Relaxed structures: P63/mmc Hf3Al3C5(0001) on I4/m CsAgO(110)

14 cells of Hf3Al3C5(0001) on 3 of CsAgO(110), with [01-10] along [1-13]; the film is strained by +1.8% and −2.5% in the plane and +0.3% along its normal. The learned potential PET-MAD placed the film on the substrate, for up to three pairs of terminations. DFT then relaxed up to 6 Å on each side of the interface, with the rest of the substrate held and the rest of the film rigid, and the same atoms of each slab alone.

The interface (36 Ag, 42 Al, 70 C, 36 Cs, 42 Hf and 36 O atoms), relaxed in r2SCAN+rVV10:
262
Lattice="9.2237 7.156 0 -9.2237 7.156 0 0 0 48" pbc="T T F"
Cs 0.004 2.293 7.308
Cs -3.068 4.882 7.317
Cs 3.081 4.882 7.317
Cs -3.071 9.449 7.308
Cs 3.078 9.449 7.308
Cs 0.007 12.038 7.317
O -6.143 5.109 7.692
O 0.007 5.109 7.692
O 6.156 5.109 7.692
Ag -6.145 7.162 7.664
Ag 0.004 7.162 7.664
Ag 6.153 7.162 7.664
O -6.152 9.218 7.684
O -0.003 9.218 7.684
O 6.146 9.218 7.684
Ag -6.149 5.104 9.736
Ag 0 5.104 9.736
Ag 6.149 5.104 9.736
Ag -6.147 9.229 9.726
Ag 0.002 9.229 9.726
Ag 6.151 9.229 9.726
O -6.149 5.117 11.786
O 0 5.117 11.786
O 6.149 5.117 11.786
Ag -6.149 7.163 11.782
Ag 0 7.163 11.782
Ag 6.149 7.163 11.782
O -6.149 9.21 11.771
O 0 9.21 11.771
O 6.149 9.21 11.771
Cs 0 2.168 11.891
Cs -3.075 4.997 11.9
Cs 3.075 4.997 11.9
Cs -3.075 9.324 11.891
Cs 3.075 9.324 11.891
Cs 0 12.153 11.9
Cs -6.149 4.988 14.729
Cs 0 4.988 14.729
Cs 6.149 4.988 14.729
Cs -6.149 9.315 14.72
Cs 0 9.315 14.72
Cs 6.149 9.315 14.72
O 0 2.039 14.834
O -3.075 5.102 14.849
O 3.075 5.102 14.849
Ag -3.075 7.149 14.838
Ag 3.075 7.149 14.838
O -3.075 9.195 14.834
O 3.075 9.195 14.834
O 0 12.258 14.849
Ag 0 14.305 14.838
Ag 0 2.05 16.881
Ag -3.075 5.106 16.895
Ag 3.075 5.106 16.895
Ag -3.075 9.206 16.881
Ag 3.075 9.206 16.881
Ag 0 12.262 16.895
Ag 0 0.007 18.938
O 0 2.054 18.927
O -3.075 5.117 18.942
O 3.075 5.117 18.942
Ag -3.075 7.163 18.938
Ag 3.075 7.163 18.938
O -3.075 9.21 18.927
O 3.075 9.21 18.927
O 0 12.273 18.942
Cs -6.149 9.324 19.047
Cs 0 9.324 19.047
Cs 6.149 9.324 19.047
Cs -6.149 4.997 19.056
Cs 0 4.997 19.056
Cs 6.149 4.997 19.056
Ag -6.158 7.123 21.552
O -6.205 5.048 21.829
O -6.101 9.199 21.798
Cs 0 2.159 21.876
Cs -3.075 4.988 21.885
Cs 3.075 4.988 21.885
Cs -3.075 9.315 21.876
Cs 3.075 9.315 21.876
Cs 0 12.144 21.885
O -0.009 5.048 22.602
O 6.056 5.309 22.556
Ag 0.02 7.093 22.686
Ag 6.15 7.365 22.684
O 0.015 9.147 22.651
O 6.251 9.398 22.734
Ag -6.06 5.708 23.912
Ag -6.2 8.446 23.894
Ag 6.042 5.362 24.634
Ag -0.067 4.786 24.657
Ag -0.279 9.112 24.716
Ag -3.065 2.652 24.785
Cs 3.033 9.995 25.54
Cs -0.162 12.222 25.539
Cs -0.015 1.595 25.649
Cs 2.882 4.328 25.706
Cs -2.813 5.912 25.664
Cs -3.399 9.492 25.798
Ag 0.926 7.064 26.078
Ag -6.043 7.021 26.209
Ag 5.344 7.493 26.183
O -3.411 3.526 26.685
O 0.019 4.187 26.697
O 6.422 5.003 26.714
O -0.866 9.499 26.706
O -6.763 9.034 26.915
O 1.408 11.282 27.471
Al -3.349 3.539 28.426
Al -0.035 4.157 28.441
Al -0.599 9.761 28.416
Al 6.546 5.128 28.455
Al 2.053 1.597 28.569
Al -5.329 6.176 28.589
Al 1.276 7.196 28.593
Al 4.554 7.706 28.582
Al 7.846 8.16 28.739
Al 2.424 10.397 28.703
Al 0.788 12.591 28.651
Al -2.02 6.681 28.83
Al 3.236 4.596 28.87
Al -4.058 9.172 28.9
C -8.777 7.451 29.16
C -1.572 2.898 29.33
C 5.012 3.929 29.347
C -3.534 5.463 29.332
C 4.269 9.593 29.303
C 1.705 3.454 29.424
C -0.256 5.996 29.385
C 3.038 6.495 29.37
C 6.322 6.991 29.392
C -2.249 8.552 29.36
C 1.043 9.045 29.444
C -0.917 11.591 29.373
C -5.522 8.02 29.547
C 2.443 12.163 29.686
Hf 0.171 2.254 30.858
Hf -5.107 4.257 30.877
Hf -1.829 4.741 30.877
Hf 1.442 5.294 30.912
Hf 4.8 5.827 30.894
Hf 8.066 6.263 30.872
Hf -7.051 6.814 30.911
Hf -0.471 7.867 30.892
Hf 2.783 8.369 30.87
Hf 6.091 8.863 30.876
Hf -2.429 10.417 30.864
Hf 3.419 2.714 30.995
Hf -3.821 7.301 30.98
Hf 0.816 10.912 30.961
C -3.327 3.58 32.138
C -0.059 4.09 32.132
C 6.547 5.125 32.131
C 1.263 7.173 32.148
C 4.566 7.683 32.129
C 7.861 8.188 32.115
C 1.905 1.559 32.161
C 3.243 4.625 32.16
C -5.316 6.142 32.187
C -2.02 6.643 32.158
C -3.991 9.217 32.169
C -0.719 9.724 32.154
C 2.591 10.222 32.173
C 0.592 12.795 32.167
Hf 0.381 0.352 33.503
Hf -1.587 2.897 33.516
Hf 1.692 3.426 33.54
Hf 5.004 3.934 33.519
Hf -3.563 5.446 33.53
Hf -0.282 5.975 33.523
Hf 3.022 6.488 33.519
Hf 6.321 6.999 33.522
Hf -2.251 8.527 33.52
Hf 1.052 9.037 33.531
Hf 4.339 9.548 33.513
Hf -0.932 11.599 33.531
Hf 2.366 12.102 33.542
Hf -5.551 8.012 33.558
C 0.165 2.223 34.861
C 3.459 2.734 34.861
C -5.106 4.268 34.861
C -1.812 4.779 34.861
C 1.482 5.29 34.861
C 4.777 5.801 34.861
C 8.071 6.312 34.861
C -7.082 6.824 34.861
C -3.788 7.335 34.861
C -0.494 7.846 34.861
C 2.8 8.357 34.861
C 6.094 8.868 34.861
C -2.47 10.402 34.861
C 0.824 10.913 34.861
Hf 1.933 1.55 36.157
Hf -3.338 3.595 36.157
Hf -0.044 4.106 36.157
Hf 3.251 4.617 36.157
Hf 6.545 5.128 36.157
Hf -5.314 6.151 36.157
Hf -2.02 6.662 36.157
Hf 1.274 7.173 36.157
Hf 4.568 7.684 36.157
Hf 7.862 8.195 36.157
Hf -3.997 9.217 36.157
Hf -0.702 9.729 36.157
Hf 2.592 10.24 36.157
Hf 0.615 12.796 36.157
C 0.382 0.347 37.545
C -1.594 2.903 37.545
C 1.7 3.414 37.545
C 4.994 3.925 37.545
C -3.571 5.458 37.545
C -0.277 5.97 37.545
C 3.018 6.481 37.545
C 6.312 6.992 37.545
C -5.547 8.014 37.545
C -2.253 8.525 37.545
C 1.041 9.037 37.545
C 4.335 9.548 37.545
C -0.935 11.592 37.545
C 2.359 12.103 37.545
Al 0.165 2.222 38.455
Al 3.46 2.733 38.455
Al -5.105 4.267 38.455
Al -1.811 4.778 38.455
Al 1.483 5.289 38.455
Al 4.777 5.8 38.455
Al 8.071 6.311 38.455
Al -7.082 6.822 38.455
Al -3.788 7.333 38.455
Al -0.494 7.845 38.455
Al 2.801 8.356 38.455
Al 6.095 8.867 38.455
Al -2.47 10.4 38.455
Al 0.824 10.912 38.455
C 0.169 2.231 40.415
C 3.463 2.742 40.415
C -5.102 4.275 40.415
C -1.808 4.786 40.415
C 1.486 5.298 40.415
C 4.781 5.809 40.415
C 8.075 6.32 40.415
C -7.078 6.831 40.415
C -3.784 7.342 40.415
C -0.49 7.853 40.415
C 2.804 8.364 40.415
C 6.098 8.876 40.415
C -2.467 10.409 40.415
C 0.828 10.92 40.415
Al 0.36 0.336 40.64
Al -1.616 2.892 40.64
Al 1.678 3.403 40.64
Al 4.972 3.914 40.64
Al -3.593 5.448 40.64
Al -0.299 5.959 40.64
Al 2.996 6.47 40.64
Al 6.29 6.981 40.64
Al -5.569 8.003 40.64
Al -2.275 8.514 40.64
Al 1.019 9.026 40.64
Al 4.313 9.537 40.64
Al -0.957 11.581 40.64
Al 2.337 12.092 40.64

The strained slab of P63/mmc Hf3Al3C5(0001) alone (42 Al, 70 C and 42 Hf atoms), relaxed in r2SCAN+rVV10:
154
Lattice="9.2237 7.156 0 -9.2237 7.156 0 0 0 25.6" pbc="T T F"
Al -1.358 1.068 6.804
Al 1.937 1.579 6.804
Al -3.335 3.624 6.804
Al -0.041 4.135 6.805
Al 3.254 4.646 6.805
Al 6.548 5.157 6.804
Al -5.311 6.18 6.804
Al -2.018 6.691 6.804
Al 1.277 7.202 6.805
Al 4.571 7.713 6.804
Al -3.993 9.246 6.804
Al -0.7 9.757 6.805
Al 2.595 10.269 6.804
Al 0.618 12.825 6.804
C 0.41 0.395 7.455
C -1.567 2.95 7.454
C 1.727 3.461 7.453
C 5.022 3.972 7.453
C -3.544 5.506 7.456
C -0.249 6.017 7.454
C 3.045 6.528 7.455
C 6.339 7.039 7.455
C -5.52 8.061 7.456
C -2.226 8.573 7.456
C 1.069 9.084 7.454
C 4.363 9.595 7.456
C -0.908 11.639 7.454
C 2.386 12.151 7.455
Hf 0.154 2.243 9.054
Hf 3.449 2.754 9.054
Hf -5.116 4.287 9.054
Hf -1.823 4.798 9.054
Hf 1.472 5.31 9.055
Hf 4.767 5.821 9.054
Hf 8.061 6.332 9.054
Hf -7.092 6.843 9.054
Hf -3.799 7.354 9.054
Hf -0.505 7.865 9.054
Hf 2.79 8.377 9.054
Hf 6.084 8.888 9.054
Hf -2.481 10.421 9.054
Hf 0.813 10.932 9.054
C -1.366 1.062 10.268
C 1.929 1.573 10.268
C -3.342 3.617 10.268
C -0.048 4.129 10.267
C 3.246 4.64 10.268
C 6.54 5.151 10.268
C -5.319 6.173 10.268
C -2.024 6.684 10.268
C 1.27 7.195 10.268
C 4.564 7.707 10.268
C -4.001 9.24 10.268
C -0.707 9.751 10.268
C 2.587 10.262 10.268
C 0.611 12.818 10.268
Hf 0.389 0.378 11.645
Hf -1.588 2.934 11.645
Hf 1.707 3.445 11.645
Hf 5.001 3.956 11.645
Hf -3.564 5.49 11.645
Hf -0.27 6.001 11.645
Hf 3.025 6.512 11.645
Hf 6.319 7.023 11.645
Hf -5.54 8.045 11.645
Hf -2.246 8.557 11.645
Hf 1.048 9.068 11.645
Hf 4.342 9.579 11.645
Hf -0.929 11.623 11.645
Hf 2.366 12.135 11.645
C 0.172 2.253 12.977
C 3.466 2.764 12.977
C -5.099 4.298 12.977
C -1.805 4.809 12.977
C 1.489 5.32 12.977
C 4.784 5.831 12.977
C 8.078 6.342 12.977
C -7.075 6.853 12.977
C -3.781 7.365 12.977
C -0.487 7.876 12.977
C 2.807 8.387 12.977
C 6.101 8.898 12.977
C -2.464 10.431 12.977
C 0.831 10.943 12.977
Hf -1.354 1.069 14.274
Hf 1.94 1.58 14.274
Hf -3.331 3.625 14.274
Hf -0.037 4.136 14.274
Hf 3.257 4.647 14.274
Hf 6.552 5.158 14.274
Hf -5.307 6.18 14.274
Hf -2.013 6.691 14.274
Hf 1.281 7.203 14.274
Hf 4.575 7.714 14.274
Hf -3.99 9.247 14.274
Hf -0.696 9.758 14.274
Hf 2.599 10.27 14.274
Hf 0.622 12.825 14.274
C 0.389 0.377 15.662
C -1.587 2.933 15.662
C 1.707 3.444 15.662
C 5.001 3.955 15.662
C -3.564 5.488 15.662
C -0.27 5.999 15.662
C 3.024 6.511 15.662
C 6.319 7.022 15.662
C -5.54 8.044 15.662
C -2.246 8.555 15.662
C 1.048 9.066 15.662
C 4.342 9.577 15.662
C -0.929 11.622 15.662
C 2.366 12.133 15.662
Al 0.172 2.252 16.572
Al 3.466 2.763 16.572
Al -5.098 4.296 16.572
Al -1.804 4.808 16.572
Al 1.49 5.319 16.572
Al 4.784 5.83 16.572
Al 8.078 6.341 16.572
Al -7.075 6.852 16.572
Al -3.781 7.363 16.572
Al -0.487 7.874 16.572
Al 2.808 8.386 16.572
Al 6.102 8.897 16.572
Al -2.463 10.43 16.572
Al 0.831 10.941 16.572
C 0.176 2.26 18.532
C 3.47 2.772 18.532
C -5.095 4.305 18.532
C -1.801 4.816 18.532
C 1.493 5.327 18.532
C 4.787 5.838 18.532
C 8.082 6.35 18.532
C -7.072 6.861 18.532
C -3.777 7.372 18.532
C -0.483 7.883 18.532
C 2.811 8.394 18.532
C 6.105 8.905 18.532
C -2.46 10.439 18.532
C 0.834 10.95 18.532
Al 0.367 0.366 18.757
Al -1.609 2.922 18.757
Al 1.685 3.433 18.757
Al 4.979 3.944 18.757
Al -3.586 5.477 18.757
Al -0.292 5.989 18.757
Al 3.002 6.5 18.757
Al 6.297 7.011 18.757
Al -5.562 8.033 18.757
Al -2.268 8.544 18.757
Al 1.026 9.055 18.757
Al 4.32 9.566 18.757
Al -0.95 11.611 18.757
Al 2.344 12.122 18.757

The interface (36 Ag, 42 Al, 70 C, 36 Cs, 42 Hf and 36 O atoms), relaxed in r2SCAN+rVV10:
262
Lattice="9.2237 7.156 0 -9.2237 7.156 0 0 0 48" pbc="T T F"
Cs 0.004 2.293 7.288
Cs -3.068 4.882 7.298
Cs 3.081 4.882 7.298
Cs -3.071 9.449 7.288
Cs 3.078 9.449 7.288
Cs 0.007 12.038 7.298
Ag -6.145 7.162 7.645
Ag 0.004 7.162 7.645
Ag 6.153 7.162 7.645
O -6.143 5.109 7.673
O 0.007 5.109 7.673
O 6.156 5.109 7.673
O -6.152 9.218 7.665
O -0.003 9.218 7.665
O 6.146 9.218 7.665
Ag -6.149 5.104 9.716
Ag 0 5.104 9.716
Ag 6.149 5.104 9.716
Ag -6.147 9.229 9.706
Ag 0.002 9.229 9.706
Ag 6.151 9.229 9.706
O -6.149 5.117 11.766
O 0 5.117 11.766
O 6.149 5.117 11.766
Ag -6.149 7.163 11.762
Ag 0 7.163 11.762
Ag 6.149 7.163 11.762
O -6.149 9.21 11.751
O 0 9.21 11.751
O 6.149 9.21 11.751
Cs 0 2.168 11.871
Cs -3.075 4.997 11.88
Cs 3.075 4.997 11.88
Cs -3.075 9.324 11.871
Cs 3.075 9.324 11.871
Cs 0 12.153 11.88
Cs -6.149 4.988 14.709
Cs 0 4.988 14.709
Cs 6.149 4.988 14.709
Cs -6.149 9.315 14.701
Cs 0 9.315 14.701
Cs 6.149 9.315 14.701
O 0 2.039 14.814
O -3.075 5.102 14.829
O 3.075 5.102 14.829
Ag -3.075 7.149 14.818
Ag 3.075 7.149 14.818
O -3.075 9.195 14.814
O 3.075 9.195 14.814
O 0 12.258 14.829
Ag 0 14.305 14.818
Ag 0 2.05 16.861
Ag -3.075 5.106 16.876
Ag 3.075 5.106 16.876
Ag -3.075 9.206 16.861
Ag 3.075 9.206 16.861
Ag 0 12.262 16.876
Ag 0 0.007 18.919
O 0 2.054 18.907
O -3.075 5.117 18.922
O 3.075 5.117 18.922
Ag -3.075 7.163 18.919
Ag 3.075 7.163 18.919
O -3.075 9.21 18.907
O 3.075 9.21 18.907
O 0 12.273 18.922
Cs -6.149 4.997 19.036
Cs 0 4.997 19.036
Cs 6.149 4.997 19.036
Cs -6.149 9.324 19.027
Cs 0 9.324 19.027
Cs 6.149 9.324 19.027
O 6.154 5.231 21.758
O -6.161 9.077 21.757
Cs 0 2.159 21.857
Cs -3.075 4.988 21.865
Cs 3.075 4.988 21.865
Cs -3.075 9.315 21.857
Cs 3.075 9.315 21.857
Cs 0 12.144 21.865
Ag -6.162 7.044 22.001
Ag 6.156 7.263 22
O -6.16 5.022 22.284
O -0.012 5.114 22.346
Ag 0.002 7.152 22.325
O 0.017 9.189 22.322
O 6.153 9.281 22.301
Ag 6.061 5.117 23.797
Ag -6.037 9.193 23.793
Ag -6.356 5.238 24.331
Ag 6.338 9.015 24.348
Ag -0.127 5.143 24.411
Ag 0.131 9.186 24.387
Cs 0.243 2.019 25.784
O 5.974 4.899 25.771
Cs -3.022 9.262 25.827
O -5.922 9.358 25.774
Cs -0.235 12.285 25.838
Cs 3.091 5.035 25.944
Cs -3.239 4.949 26.029
Cs 3.201 9.339 26.003
Ag -6.156 7.366 26.217
Ag 6.196 6.889 26.293
O -6.574 5.297 26.438
O 6.583 8.998 26.447
O 0.239 9.431 26.449
O -0.277 4.903 26.475
Ag -0.012 7.143 26.677
Al -0.339 4.427 28.314
Al 6.836 8.97 28.311
Al 0.295 9.824 28.31
Al 2.363 12.427 28.321
Al 0.955 1.207 28.91
C -0.542 2.45 28.857
Al 4.953 6.344 28.861
Al -4.982 7.853 28.857
Al -2.981 10.47 28.904
C 2.059 10.549 28.917
C -1.155 11.048 28.942
Al -1 12.977 28.923
C 0.827 13.589 28.919
Al 2.953 3.728 28.956
C 4.722 4.455 29.047
C 1.439 4.897 29.024
C -1.853 5.444 29.032
C -5.165 5.958 29.042
Al 1.642 6.81 28.954
C 6.748 7.063 28.956
Al -1.718 7.35 28.952
C 3.425 7.495 29.013
C 0.113 7.98 29.004
C -3.199 8.554 29.015
C 5.401 10.059 29.048
Al -3.661 4.799 29.111
C -6.48 9.007 29.075
Al 3.601 9.419 29.076
Al -0.619 2.463 30.866
Al 6.708 7.061 30.942
Al 1.988 10.64 30.889
Al -1.154 11.038 30.93
Al 0.827 13.602 30.923
Al 4.722 4.452 31.005
Al 1.376 4.918 30.981
Al -1.799 5.436 30.989
Al -5.238 5.987 30.984
Al 3.417 7.474 31.002
Al 0.109 8.055 30.972
Al -3.212 8.537 30.993
Al -6.484 9.019 31.02
Al 5.441 10.009 30.998
C 0.968 1.198 31.814
C -3.62 4.776 31.819
C 4.958 6.322 31.85
C 1.639 6.818 31.83
C -1.646 7.34 31.834
C 3.613 9.38 31.795
C -2.956 10.404 31.838
C -0.978 12.955 31.792
C 2.96 3.755 31.859
C -0.334 4.256 31.881
C -4.947 7.841 31.878
C 6.937 8.872 31.871
C 0.329 9.892 31.865
C 2.291 12.44 31.874
Hf 6.505 5.111 33.242
Hf 8.477 7.669 33.228
Hf 1.88 8.697 33.248
Hf 3.851 11.233 33.237
Hf 1.207 3.057 33.253
Hf -2.066 3.57 33.275
Hf 3.193 5.612 33.27
Hf -0.093 6.135 33.27
Hf -3.394 6.634 33.252
Hf -6.688 7.145 33.278
Hf 5.185 8.165 33.277
Hf -1.417 9.2 33.264
Hf -4.71 9.709 33.275
Hf 0.561 11.753 33.262
C -0.544 2.387 34.544
C 4.727 4.432 34.544
C 1.432 4.943 34.544
C -1.862 5.454 34.544
C -5.156 5.965 34.544
C 6.703 6.988 34.544
C 3.409 7.499 34.544
C 0.115 8.01 34.544
C -3.179 8.521 34.544
C -6.474 9.032 34.544
C 5.385 10.055 34.544
C 2.091 10.566 34.544
C -1.203 11.077 34.544
C 0.773 13.633 34.544
Hf 0.99 1.197 35.905
Hf 2.966 3.753 35.905
Hf -0.328 4.264 35.905
Hf -3.622 4.775 35.905
Hf 4.943 6.309 35.905
Hf 1.649 6.82 35.905
Hf -1.645 7.331 35.905
Hf -4.94 7.842 35.905
Hf 6.92 8.864 35.905
Hf 3.625 9.376 35.905
Hf 0.331 9.887 35.905
Hf -2.963 10.398 35.905
Hf 2.308 12.442 35.905
Hf -0.986 12.954 35.905
C 1.207 3.071 37.272
C -2.088 3.583 37.272
C 6.477 5.116 37.272
C 3.183 5.627 37.272
C -0.111 6.138 37.272
C -3.405 6.649 37.272
C -6.699 7.161 37.272
C 8.454 7.672 37.272
C 5.16 8.183 37.272
C 1.865 8.694 37.272
C -1.429 9.205 37.272
C -4.723 9.716 37.272
C 3.842 11.25 37.272
C 0.548 11.761 37.272
Hf -0.566 2.401 38.478
Hf 4.704 4.446 38.478
Hf 1.41 4.957 38.478
Hf -1.884 5.468 38.478
Hf -5.178 5.979 38.478
Hf 6.681 7.002 38.478
Hf 3.386 7.513 38.478
Hf 0.092 8.024 38.478
Hf -3.202 8.535 38.478
Hf -6.496 9.046 38.478
Hf 5.363 10.069 38.478
Hf 2.069 10.58 38.478
Hf -1.225 11.091 38.478
Hf 0.751 13.647 38.478
C 1.005 1.186 40.13
C 2.982 3.742 40.13
C -0.312 4.253 40.13
C -3.606 4.764 40.13
C 4.958 6.297 40.13
C 1.664 6.809 40.13
C -1.63 7.32 40.13
C -4.924 7.831 40.13
C 6.935 8.853 40.13
C 3.641 9.364 40.13
C 0.347 9.875 40.13
C -2.948 10.386 40.13
C 2.323 12.431 40.13
C -0.971 12.942 40.13
Al 1.208 3.073 40.698
Al -2.086 3.584 40.698
Al 6.479 5.118 40.698
Al 3.185 5.629 40.698
Al -0.11 6.14 40.698
Al -3.404 6.651 40.698
Al -6.698 7.162 40.698
Al 8.455 7.673 40.698
Al 5.161 8.185 40.698
Al 1.867 8.696 40.698
Al -1.427 9.207 40.698
Al -4.721 9.718 40.698
Al 3.844 11.252 40.698
Al 0.549 11.763 40.698

The strained slab of P63/mmc Hf3Al3C5(0001) alone (42 Al, 70 C and 42 Hf atoms), relaxed in r2SCAN+rVV10:
154
Lattice="9.2237 7.156 0 -9.2237 7.156 0 0 0 25.6" pbc="T T F"
Al 0.96 1.223 6.838
Al 2.937 3.778 6.838
Al -0.358 4.29 6.838
Al -3.652 4.801 6.838
Al 4.913 6.334 6.838
Al 1.619 6.845 6.838
Al -1.675 7.357 6.838
Al -4.969 7.867 6.838
Al 6.89 8.89 6.838
Al 3.596 9.401 6.838
Al 0.301 9.912 6.838
Al -2.993 10.424 6.838
Al 2.277 12.468 6.838
Al -1.017 12.979 6.838
C -0.545 2.39 7.056
C 4.725 4.435 7.056
C 1.431 4.946 7.056
C -1.863 5.457 7.056
C -5.158 5.968 7.056
C 6.702 6.991 7.056
C 3.407 7.502 7.056
C 0.114 8.013 7.056
C -3.181 8.524 7.056
C -6.475 9.035 7.056
C 5.384 10.058 7.056
C 2.09 10.568 7.056
C -1.205 11.08 7.056
C 0.772 13.635 7.056
Al -0.559 2.401 9.021
Al 4.712 4.446 9.021
Al 1.418 4.957 9.021
Al -1.877 5.468 9.021
Al -5.171 5.979 9.021
Al 6.688 7.001 9.021
Al 3.394 7.513 9.021
Al 0.1 8.024 9.021
Al -3.194 8.535 9.021
Al -6.488 9.046 9.021
Al 5.371 10.068 9.021
Al 2.077 10.579 9.021
Al -1.218 11.091 9.021
Al 0.759 13.646 9.021
C 0.982 1.206 9.919
C 2.958 3.762 9.919
C -0.336 4.273 9.919
C -3.63 4.784 9.919
C 4.935 6.317 9.919
C 1.641 6.829 9.919
C -1.654 7.34 9.919
C -4.948 7.851 9.919
C 6.911 8.873 9.919
C 3.617 9.384 9.919
C 0.323 9.896 9.919
C -2.971 10.407 9.919
C 2.299 12.451 9.919
C -0.995 12.962 9.919
Hf 1.214 3.07 11.318
Hf -2.08 3.581 11.318
Hf 6.485 5.115 11.318
Hf 3.19 5.626 11.318
Hf -0.104 6.137 11.318
Hf -3.398 6.648 11.318
Hf -6.692 7.159 11.318
Hf 8.461 7.67 11.318
Hf 5.167 8.182 11.318
Hf 1.873 8.693 11.318
Hf -1.421 9.204 11.318
Hf -4.716 9.715 11.318
Hf 3.849 11.248 11.318
Hf 0.555 11.76 11.318
C -0.552 2.396 12.611
C 4.719 4.441 12.611
C 1.425 4.952 12.611
C -1.87 5.463 12.611
C -5.164 5.974 12.611
C 6.695 6.996 12.611
C 3.401 7.507 12.611
C 0.107 8.019 12.611
C -3.187 8.53 12.611
C -6.481 9.041 12.611
C 5.378 10.063 12.611
C 2.083 10.574 12.611
C -1.211 11.085 12.611
C 0.766 13.641 12.611
Hf 0.982 1.206 13.973
Hf 2.959 3.762 13.973
Hf -0.336 4.273 13.973
Hf -3.63 4.784 13.973
Hf 4.935 6.317 13.973
Hf 1.641 6.828 13.973
Hf -1.653 7.34 13.973
Hf -4.947 7.851 13.973
Hf 6.912 8.873 13.973
Hf 3.618 9.384 13.973
Hf 0.323 9.895 13.973
Hf -2.971 10.406 13.973
Hf 2.3 12.451 13.973
Hf -0.994 12.962 13.973
C 1.199 3.08 15.34
C -2.095 3.591 15.34
C 6.47 5.125 15.34
C 3.175 5.636 15.34
C -0.119 6.147 15.34
C -3.413 6.658 15.34
C -6.707 7.169 15.34
C 8.446 7.68 15.34
C 5.152 8.191 15.34
C 1.858 8.703 15.34
C -1.437 9.214 15.34
C -4.731 9.725 15.34
C 3.834 11.258 15.34
C 0.54 11.77 15.34
Hf -0.574 2.41 16.546
Hf 4.696 4.455 16.546
Hf 1.402 4.966 16.546
Hf -1.892 5.477 16.546
Hf -5.186 5.988 16.546
Hf 6.673 7.01 16.546
Hf 3.379 7.521 16.546
Hf 0.084 8.033 16.546
Hf -3.21 8.544 16.546
Hf -6.504 9.055 16.546
Hf 5.355 10.077 16.546
Hf 2.061 10.588 16.546
Hf -1.233 11.1 16.546
Hf 0.743 13.655 16.546
C 0.998 1.194 18.197
C 2.974 3.75 18.197
C -0.32 4.261 18.197
C -3.614 4.773 18.197
C 4.951 6.306 18.197
C 1.657 6.817 18.197
C -1.638 7.328 18.197
C -4.932 7.839 18.197
C 6.927 8.862 18.197
C 3.633 9.373 18.197
C 0.339 9.884 18.197
C -2.955 10.395 18.197
C 2.315 12.44 18.197
C -0.979 12.951 18.197
Al 1.2 3.082 18.766
Al -2.094 3.593 18.766
Al 6.471 5.126 18.766
Al 3.177 5.637 18.766
Al -0.117 6.149 18.766
Al -3.412 6.66 18.766
Al -6.706 7.171 18.766
Al 8.448 7.682 18.766
Al 5.153 8.193 18.766
Al 1.859 8.704 18.766
Al -1.435 9.216 18.766
Al -4.729 9.727 18.766
Al 3.836 11.26 18.766
Al 0.542 11.771 18.766
